Relaxed crystal structures

Y4SbTe3 (I4/mmm), relaxed in r2SCAN+rVV10:
{"group": "I4/mmm", "cell": {"a": 6.146, "c": 12.316}, "sites": [["Sb", "2a", 0, 0, 0], ["Y", "4c", 0, 0.5, 0], ["Y", "4e", 0, 0, 0.2438], ["Te", "2b", 0, 0, 0.5], ["Te", "4d", 0, 0.5, 0.25]]}

Sc4AsTe3 (I4/mmm), relaxed in r2SCAN+rVV10:
{"group": "I4/mmm", "cell": {"a": 5.747, "c": 11.668}, "sites": [["As", "2a", 0, 0, 0], ["Sc", "4c", 0, 0.5, 0], ["Sc", "4e", 0, 0, 0.2232], ["Te", "2b", 0, 0, 0.5], ["Te", "4d", 0, 0.5, 0.25]]}

La4BiTe3 (I4/mmm), relaxed in r2SCAN:
{"group": "I4/mmm", "cell": {"a": 6.537, "c": 13.082}, "sites": [["Bi", "2a", 0, 0, 0], ["La", "4c", 0, 0.5, 0], ["La", "4e", 0, 0, 0.2502], ["Te", "2b", 0, 0, 0.5], ["Te", "4d", 0, 0.5, 0.25]]}
